Monoclinic CaGa2C2 from first principles

The formula and the starting structure were drawn at random, so another structure may well be more stable.

How was it computed?
Structure relaxed by PBE in the program GPAW. Relaxed separately: the machine-learned potential PET-OMat-S.

Computing times, on virtual CPUs of a shared server
Method | k-points | One run
PBE (GPAW) | 10×12×7 | 2.1 min on 4 CPUs
r2SCAN+rVV10 (VASP) | 10×12×7 | not given
PET-OMat-S | n/a | under 1 s on 1 CPU
One run is the wall time to compute the 5-atom cell from scratch, at fixed geometry with those k-points, plus any analysis of its bands, orbitals and charges, which differs between methods.

The density of states is a broadened average over interpolated bands, and can be 20% or more from the value at the Fermi level itself. The formation energy's elemental references include diamond-cubic C.

Where are the atoms?
data_CaGa2C2
_symmetry_space_group_name_H-M 'P2/m'
_symmetry_Int_Tables_number 10
_cell_length_a 4.219
_cell_length_b 3.299
_cell_length_c 5.693
_cell_angle_alpha 90
_cell_angle_beta 105.2
_cell_angle_gamma 90
loop_
_atom_site_label
_atom_site_fract_x
_atom_site_fract_y
_atom_site_fract_z
C1 0 0.5 0
C2 0.5 0 0.5
Ca1 0 0.5 0.5
Ga1 0.3034 0 0.1437

What does the calculation predict?
Property | PBE | PET-OMat-S
Formation energy (eV/atom) | 0.531 | 0.485
Volume per atom (Å³) | 15.29 | 14.91
Bulk modulus (GPa) | n/a | 93
Density of states at E_F (states/eV per atom) | 0.33 | n/a
Highest phonon at Γ (cm⁻¹) | 797 | 772

It has no band gap in PBE.

What is known of its stability?
At 0 K, PBE finds no imaginary vibration at the zone centre, though PET-OMat-S finds it unstable, with imaginary vibration in a supercell of 80 atoms (down to 54i cm⁻¹). In PBE it is unstable against its elements.